Relaxed structures from a DFT study of P on Ga's site at the As core of the 90° Shockley partial in GaAs (F-43m)

They can include metastable forms and reference structures, such as a clean host or a free molecule. Learned potentials proposed many of the starting structures, and made any amorphous part.

The defect in the perfect supercell (As288Ga287P, charge -2), relaxed in r2SCAN with forces of up to 0.11 eV/Å left:
576
Lattice="20.8284 -19.6372 0 20.8284 19.6372 0 0 0 16.0337" pbc="T T T"
As 20.826 -17.182 0
Ga 23.139 -16.365 0
As 16.198 -13.908 0.001
As 23.14 -13.911 0.001
Ga 18.512 -13.091 -0.001
As 11.57 -10.634 0
As 18.512 -10.636 0
As 25.455 -10.637 0.001
Ga 13.884 -9.817 0
Ga 20.827 -9.819 -0.001
As 13.884 -7.362 0
As 20.826 -7.365 -0.002
As 27.767 -7.365 0.004
Ga 9.256 -6.543 0.001
Ga 16.199 -6.545 -0.001
As 9.256 -4.089 0
As 16.201 -4.09 -0.001
As 23.146 -4.093 -0.001
Ga 4.624 -3.272 0.001
Ga 11.57 -3.27 0
Ga 18.517 -3.275 0
As 4.626 -0.818 0
As 11.571 -0.817 0
As 18.517 -0.822 0
As 25.461 -0.821 -0.001
As 32.4 -0.825 -0.001
As 39.341 -0.816 0
Ga 6.94 0.002 0.001
Ga 13.886 0.004 -0.001
Ga 20.832 -0.001 0
Ga 41.651 -0.001 0.001
As 6.942 2.455 -0.001
As 13.886 2.457 -0.001
As 20.831 2.453 0
As 27.773 2.454 0
As 34.713 2.457 0.002
Ga 9.258 3.278 0.001
Ga 16.202 3.274 0.001
Ga 23.145 3.272 0.001
Ga 30.088 3.275 0
Ga 37.025 3.273 -0.001
As 16.201 5.722 0.001
As 23.144 5.727 0.001
As 30.084 5.731 0
Ga 18.512 6.548 0.002
Ga 25.457 6.546 0.001
Ga 32.399 6.547 0
Ga 11.572 6.566 0
As 18.514 9.001 0.004
As 25.457 9.001 0.001
Ga 13.903 9.822 0.024
Ga 20.825 9.82 0.003
Ga 27.77 9.821 0.001
As 20.831 12.274 0.003
As 27.772 12.275 0.001
Ga 16.235 13.123 0.024
Ga 23.14 13.091 0.003
As 23.14 15.546 0.001
As 13.971 12.244 0.087
Ga 19.666 -16.367 2.004
As 19.667 -13.911 2.004
As 26.616 -13.907 2.002
Ga 15.04 -13.091 2.005
Ga 21.981 -13.093 2.004
As 15.041 -10.635 2.004
As 21.981 -10.639 2.004
As 28.93 -10.632 1.999
Ga 10.413 -9.817 2.004
Ga 17.355 -9.818 2.004
Ga 24.296 -9.819 2.003
As 10.414 -7.362 2.004
As 17.355 -7.364 2.003
As 24.289 -7.365 2.006
As 31.251 -7.358 1.989
Ga 26.606 -6.55 2.001
Ga 12.726 -6.543 2.004
Ga 19.671 -6.548 2.004
Ga 33.567 -6.518 2.002
As 5.784 -4.09 2.005
As 12.728 -4.09 2.004
As 19.674 -4.095 2.003
As 26.622 -4.092 2.001
As 33.545 -4.068 1.977
Ga 8.097 -3.271 2.005
Ga 15.043 -3.271 2.003
Ga 21.989 -3.276 2.003
Ga 28.943 -3.274 1.991
Ga 35.866 -3.284 1.999
As 1.157 -0.817 2.004
As 8.099 -0.818 2.004
As 15.043 -0.818 2.003
As 21.989 -0.82 2.003
As 28.931 -0.817 2.004
As 35.866 -0.821 1.999
Ga 3.469 0.001 2.005
Ga 10.413 0.002 2.005
Ga 17.359 -0.001 2.004
Ga 24.305 -0.003 2.003
Ga 31.249 -0.002 1.995
Ga 38.177 -0.004 2.003
As 3.471 2.456 2.004
As 10.415 2.453 2.004
As 17.359 2.45 2.005
As 24.303 2.453 2.004
As 31.241 2.458 2.005
As 38.181 2.453 2.004
Ga 5.785 3.276 2.003
Ga 12.728 3.277 2.004
Ga 19.672 3.272 2.005
Ga 26.617 3.272 2.004
Ga 33.555 3.273 2.004
As 12.731 5.727 2.002
As 19.673 5.726 2.005
As 26.615 5.728 2.005
As 33.555 5.73 2.005
Ga 15.056 6.524 2.023
Ga 21.986 6.546 2.005
Ga 28.928 6.548 2.005
Ga 8.104 6.551 2
As 15.058 8.962 2.021
As 21.987 9 2.006
As 28.928 9.003 2.005
Ga 10.421 9.822 1.996
Ga 17.354 9.814 2.013
Ga 24.299 9.82 2.006
As 17.382 12.27 2.017
As 24.301 12.274 2.007
Ga 19.686 13.088 2.021
Ga 26.612 13.093 2.006
As 19.669 15.545 2.002
Ga 21.979 16.364 2.005
As 20.826 -17.184 4.008
Ga 23.139 -16.364 4.008
As 16.197 -13.911 4.009
As 23.141 -13.91 4.008
Ga 18.51 -13.093 4.008
Ga 25.457 -13.089 4.007
As 11.569 -10.635 4.009
As 18.51 -10.638 4.008
As 25.457 -10.635 4.007
Ga 13.883 -9.817 4.008
Ga 20.825 -9.82 4.008
Ga 27.775 -9.815 4.004
As 13.882 -7.363 4.008
As 20.823 -7.366 4.01
As 27.773 -7.362 4.003
Ga 9.257 -6.543 4.008
Ga 16.195 -6.545 4.006
Ga 23.137 -6.547 4.009
Ga 30.095 -6.547 3.996
As 9.257 -4.089 4.008
As 16.2 -4.091 4.007
As 23.146 -4.092 4.007
As 30.089 -4.09 4.004
As 37.026 -4.094 4.008
Ga 4.626 -3.271 4.01
Ga 11.571 -3.271 4.009
Ga 18.516 -3.277 4.007
Ga 25.465 -3.276 4.004
Ga 32.408 -3.275 3.996
As 4.629 -0.816 4.009
As 11.572 -0.818 4.008
As 18.517 -0.825 4.005
As 25.46 -0.82 4.008
As 32.398 -0.817 4.008
As 39.339 -0.821 4.007
Ga 6.942 0.004 4.009
Ga 13.887 0.002 4.008
Ga 20.831 -0.002 4.007
Ga 27.776 -0.002 4.006
Ga 34.713 -0.005 4.005
As 6.944 2.457 4.008
As 13.888 2.454 4.008
As 20.831 2.452 4.008
As 27.773 2.455 4.009
As 34.711 2.453 4.009
Ga 9.259 3.278 4.008
Ga 16.208 3.259 4.018
Ga 23.145 3.272 4.008
Ga 30.086 3.276 4.008
Ga 37.024 3.27 4.008
As 9.26 5.731 4.006
As 16.212 5.706 4.021
As 23.145 5.726 4.008
As 30.083 5.731 4.01
Ga 18.518 6.544 4.013
Ga 25.458 6.546 4.009
Ga 32.397 6.547 4.009
Ga 11.576 6.552 4.005
As 11.576 9.005 4.006
As 18.522 8.998 4.013
As 25.459 9.001 4.009
Ga 13.897 9.817 4.002
Ga 20.833 9.817 4.015
Ga 27.77 9.822 4.009
As 13.884 12.273 4.003
As 20.846 12.271 4.021
As 27.773 12.276 4.008
Ga 16.199 13.086 4.007
Ga 23.152 13.092 4.018
As 23.143 15.547 4.009
Ga 18.509 16.359 4.007
Ga 20.823 19.634 4.008
Ga 19.666 -16.367 6.013
As 19.669 -13.911 6.012
As 26.614 -13.908 6.011
Ga 15.039 -13.092 6.013
Ga 21.983 -13.092 6.012
As 15.038 -10.637 6.012
As 21.984 -10.638 6.011
As 28.931 -10.634 6.011
Ga 10.412 -9.816 6.013
Ga 17.352 -9.819 6.012
Ga 24.299 -9.818 6.011
As 10.414 -7.362 6.013
As 17.349 -7.365 6.011
As 24.3 -7.363 6.01
As 31.243 -7.361 6.008
Ga 33.567 -6.553 6.013
Ga 12.727 -6.544 6.013
Ga 19.661 -6.547 6.011
Ga 26.62 -6.548 6.01
As 5.786 -4.089 6.014
As 12.728 -4.091 6.013
As 19.672 -4.093 6.011
As 26.617 -4.092 6.011
As 33.553 -4.093 6.012
Ga 8.099 -3.269 6.013
Ga 15.043 -3.273 6.012
Ga 21.988 -3.274 6.011
Ga 28.936 -3.278 6.011
Ga 35.867 -3.281 6.014
As 1.154 -0.819 6.013
As 8.101 -0.815 6.013
As 15.045 -0.82 6.012
As 21.987 -0.82 6.011
As 28.93 -0.82 6.012
As 35.867 -0.822 6.013
Ga 3.467 0 6.013
Ga 10.415 0.004 6.013
Ga 17.364 -0.014 6.014
Ga 24.302 -0.001 6.012
Ga 31.245 0 6.012
Ga 38.18 -0.006 6.013
As 17.368 2.434 6.015
As 3.47 2.455 6.012
As 10.416 2.458 6.013
As 24.301 2.454 6.012
As 31.24 2.457 6.012
As 38.182 2.452 6.013
Ga 5.784 3.276 6.012
Ga 12.732 3.277 6.013
Ga 19.676 3.269 6.014
Ga 26.616 3.273 6.013
Ga 33.555 3.271 6.013
As 12.731 5.73 6.012
As 19.679 5.723 6.015
As 26.614 5.728 6.013
As 33.554 5.728 6.013
Ga 15.048 6.546 6.013
Ga 21.991 6.543 6.015
Ga 8.103 6.55 6.012
Ga 28.927 6.55 6.013
As 15.043 9.002 6.015
As 21.993 8.997 6.016
As 28.927 9.005 6.013
Ga 10.421 9.823 6.011
Ga 17.358 9.818 6.015
Ga 24.304 9.819 6.016
As 17.355 12.273 6.018
As 24.314 12.273 6.017
Ga 19.669 13.088 6.016
Ga 26.622 13.094 6.016
As 19.669 15.544 6.014
Ga 21.981 16.362 6.014
As 20.825 -17.184 8.017
Ga 23.139 -16.365 8.017
As 16.196 -13.911 8.016
As 23.141 -13.911 8.016
Ga 18.509 -13.093 8.016
Ga 25.457 -13.09 8.016
As 11.57 -10.634 8.017
As 18.509 -10.638 8.015
As 25.456 -10.636 8.015
Ga 13.883 -9.817 8.017
Ga 20.823 -9.82 8.014
Ga 27.774 -9.816 8.017
As 13.884 -7.363 8.017
As 20.818 -7.366 8.011
As 27.771 -7.362 8.014
Ga 9.259 -6.543 8.019
Ga 16.197 -6.545 8.017
Ga 23.131 -6.547 8.009
Ga 30.092 -6.547 8.018
As 9.257 -4.089 8.017
As 16.2 -4.091 8.017
As 23.145 -4.092 8.014
As 30.089 -4.09 8.017
As 37.024 -4.094 8.021
Ga 4.625 -3.272 8.018
Ga 11.571 -3.271 8.017
Ga 18.517 -3.278 8.019
Ga 25.463 -3.275 8.017
Ga 32.407 -3.273 8.027
As 4.627 -0.817 8.017
As 11.572 -0.818 8.016
As 18.519 -0.826 8.02
As 25.459 -0.819 8.014
As 32.397 -0.816 8.017
As 39.338 -0.821 8.019
Ga 6.941 0.003 8.017
Ga 13.887 0.001 8.016
Ga 20.833 -0.003 8.018
Ga 27.775 -0.001 8.017
Ga 34.712 -0.005 8.021
As 6.943 2.457 8.017
As 13.887 2.453 8.017
As 20.833 2.451 8.019
As 27.772 2.455 8.016
As 34.711 2.453 8.017
Ga 9.258 3.278 8.018
Ga 16.207 3.261 8.011
Ga 23.147 3.271 8.019
Ga 30.086 3.277 8.017
Ga 37.023 3.27 8.017
As 9.259 5.731 8.017
As 16.21 5.707 8.006
As 23.147 5.725 8.02
As 30.084 5.732 8.016
Ga 18.517 6.545 8.017
Ga 25.459 6.545 8.019
Ga 32.398 6.548 8.017
Ga 11.575 6.552 8.018
As 11.575 9.005 8.018
As 18.517 9 8.02
As 25.46 9 8.02
Ga 13.896 9.817 8.029
Ga 20.83 9.818 8.017
Ga 27.772 9.821 8.019
As 13.88 12.274 8.027
As 20.836 12.272 8.015
As 27.776 12.275 8.021
Ga 16.196 13.086 8.029
Ga 23.146 13.091 8.016
As 23.141 15.546 8.019
Ga 18.508 16.358 8.021
Ga 20.822 19.634 8.018
Ga 19.665 -16.367 10.021
As 19.666 -13.912 10.02
As 26.614 -13.908 10.02
Ga 15.041 -13.091 10.021
Ga 21.98 -13.094 10.02
As 15.041 -10.635 10.021
As 21.979 -10.639 10.018
As 28.927 -10.633 10.022
Ga 10.414 -9.817 10.022
Ga 17.355 -9.818 10.021
Ga 24.294 -9.82 10.018
As 10.415 -7.362 10.023
As 17.356 -7.364 10.02
As 24.281 -7.366 10.01
As 31.24 -7.358 10.027
Ga 12.728 -6.544 10.022
Ga 19.672 -6.549 10.021
Ga 26.594 -6.549 10.013
Ga 33.55 -6.511 10.021
As 5.784 -4.09 10.022
As 12.729 -4.089 10.021
As 19.674 -4.095 10.022
As 26.62 -4.092 10.018
As 33.541 -4.064 10.048
Ga 8.097 -3.271 10.021
Ga 15.043 -3.271 10.021
Ga 21.99 -3.276 10.02
Ga 28.941 -3.272 10.029
Ga 35.864 -3.284 10.031
As 1.155 -0.818 10.023
As 8.098 -0.818 10.021
As 15.044 -0.818 10.021
As 21.99 -0.821 10.021
As 28.93 -0.815 10.018
As 35.865 -0.822 10.027
Ga 3.467 0 10.022
Ga 10.413 0.002 10.02
Ga 17.36 -0.002 10.021
Ga 24.306 -0.004 10.022
Ga 31.248 0 10.029
Ga 38.176 -0.005 10.024
As 3.47 2.455 10.021
As 10.413 2.453 10.021
As 17.359 2.451 10.023
As 24.303 2.452 10.022
As 31.241 2.459 10.018
As 38.181 2.453 10.021
Ga 5.784 3.275 10.022
Ga 12.728 3.276 10.021
Ga 19.673 3.272 10.022
Ga 26.618 3.271 10.022
Ga 33.555 3.274 10.022
As 12.731 5.724 10.021
As 19.672 5.726 10.023
As 26.616 5.727 10.023
As 33.555 5.73 10.02
Ga 15.055 6.526 10.006
Ga 21.986 6.545 10.022
Ga 28.929 6.547 10.022
Ga 8.102 6.55 10.024
As 15.05 8.965 10.017
As 21.986 9 10.023
As 28.929 9.002 10.023
Ga 10.419 9.821 10.028
Ga 17.347 9.816 10.022
Ga 24.298 9.819 10.023
As 17.364 12.273 10.03
As 24.3 12.274 10.024
Ga 19.674 13.087 10.018
Ga 26.612 13.092 10.022
As 19.666 15.545 10.027
Ga 21.977 16.363 10.024
As 13.949 12.238 11.934
As 20.824 -17.183 12.025
Ga 23.137 -16.366 12.025
As 16.199 -13.907 12.025
As 23.137 -13.911 12.023
Ga 18.512 -13.091 12.025
Ga 25.452 -13.092 12.024
As 11.571 -10.635 12.026
As 18.513 -10.636 12.024
As 25.451 -10.639 12.021
Ga 13.884 -9.817 12.025
Ga 20.828 -9.82 12.025
Ga 27.768 -9.822 12.031
As 13.885 -7.362 12.026
As 20.828 -7.366 12.025
As 27.747 -7.366 12.008
Ga 9.256 -6.543 12.026
Ga 16.199 -6.545 12.025
Ga 23.143 -6.548 12.024
Ga 30.048 -6.514 12.007
As 9.256 -4.089 12.025
As 16.201 -4.091 12.025
As 23.146 -4.093 12.024
As 30.111 -4.067 12.024
Ga 4.623 -3.273 12.026
Ga 11.571 -3.27 12.026
Ga 18.517 -3.275 12.025
Ga 25.465 -3.278 12.024
As 4.626 -0.82 12.026
As 11.571 -0.816 12.025
As 18.517 -0.821 12.025
As 25.463 -0.821 12.025
As 32.399 -0.821 12.025
As 39.339 -0.816 12.027
Ga 6.939 0.001 12.025
Ga 13.886 0.004 12.025
Ga 20.832 -0.002 12.025
Ga 27.78 -0.003 12.028
Ga 34.707 0 12.036
Ga 41.649 -0.001 12.027
As 6.941 2.453 12.025
As 13.886 2.457 12.026
As 20.83 2.453 12.026
As 27.774 2.454 12.026
As 34.713 2.458 12.024
Ga 9.255 3.276 12.025
Ga 16.202 3.273 12.028
Ga 23.145 3.272 12.026
Ga 30.089 3.274 12.025
Ga 37.025 3.274 12.027
As 9.256 5.724 12.026
As 16.202 5.721 12.025
As 23.143 5.727 12.026
As 30.085 5.73 12.026
Ga 18.512 6.548 12.027
Ga 25.457 6.546 12.026
Ga 32.399 6.547 12.026
Ga 11.57 6.56 12.022
As 11.57 9.01 12.032
As 18.513 9.002 12.026
As 25.457 9.001 12.027
Ga 13.892 9.817 12.019
Ga 20.825 9.819 12.027
Ga 27.77 9.821 12.026
As 20.83 12.273 12.028
As 27.771 12.276 12.026
Ga 16.216 13.127 12.031
Ga 23.14 13.09 12.029
As 23.14 15.545 12.027
Ga 18.496 16.365 12.031
As 37.011 -4.065 12.053
Ga 32.464 -3.283 12.142
Ga 19.668 -16.361 14.03
As 19.671 -13.906 14.029
As 26.596 -13.93 14.027
Ga 15.041 -13.091 14.03
Ga 21.985 -13.09 14.03
As 28.907 -10.673 14.026
As 15.041 -10.635 14.029
As 21.985 -10.636 14.029
Ga 10.413 -9.816 14.03
Ga 17.356 -9.818 14.029
Ga 24.301 -9.818 14.028
Ga 31.216 -9.81 14.028
P 33.561 -7.501 14.023
As 10.413 -7.362 14.03
As 17.355 -7.364 14.029
As 24.301 -7.364 14.028
As 31.112 -7.389 14.006
Ga 12.727 -6.543 14.03
Ga 19.67 -6.547 14.028
Ga 26.62 -6.549 14.027
As 33.558 -4.345 14.026
As 5.784 -4.09 14.03
As 12.728 -4.089 14.03
As 19.673 -4.093 14.029
As 26.619 -4.093 14.028
Ga 8.097 -3.27 14.03
Ga 15.043 -3.271 14.029
Ga 21.99 -3.276 14.028
Ga 28.94 -3.282 14.028
Ga 35.736 -3.284 14.034
As 1.15 -0.823 14.03
As 8.099 -0.816 14.029
As 15.044 -0.818 14.029
As 21.988 -0.82 14.029
As 28.937 -0.82 14.028
As 35.87 -0.822 14.03
Ga 3.461 -0.007 14.03
Ga 10.414 0.005 14.03
Ga 17.36 -0.002 14.03
Ga 24.305 -0.003 14.028
Ga 31.256 0 14.03
Ga 38.173 0 14.031
As 3.461 2.444 14.029
As 17.36 2.45 14.032
As 10.415 2.457 14.029
As 24.302 2.453 14.03
As 31.242 2.458 14.03
As 38.186 2.458 14.029
Ga 5.772 3.26 14.029
Ga 12.728 3.284 14.03
Ga 19.672 3.273 14.031
Ga 26.617 3.272 14.03
Ga 33.556 3.273 14.03
As 12.73 5.736 14.028
As 19.672 5.727 14.031
As 26.614 5.728 14.03
As 33.556 5.73 14.03
Ga 8.077 6.527 14.029
Ga 21.985 6.546 14.031
Ga 28.928 6.548 14.03
Ga 15.048 6.557 14.031
As 15.039 9.006 14.036
As 21.985 9.001 14.032
As 28.927 9.003 14.03
Ga 17.349 9.818 14.033
Ga 24.297 9.819 14.031
As 17.356 12.276 14.038
As 24.302 12.274 14.032
Ga 19.665 13.089 14.032
Ga 26.613 13.093 14.031
As 19.665 15.545 14.031
Ga 21.975 16.359 14.031
Ga 32.469 -3.287 15.917
Ga 25.455 -13.091 16.032
Ga 27.772 -9.821 16.022
Ga 23.142 -6.548 16.031
Ga 30.074 -6.517 16.03
As 30.116 -4.068 16.029
As 37.015 -4.067 16.013
Ga 25.464 -3.277 16.032
Ga 27.779 -0.004 16.03
Ga 34.707 -0.001 16.024
As 9.259 5.727 16.031
As 11.576 9.017 16.026
Ga 18.498 16.365 16.032
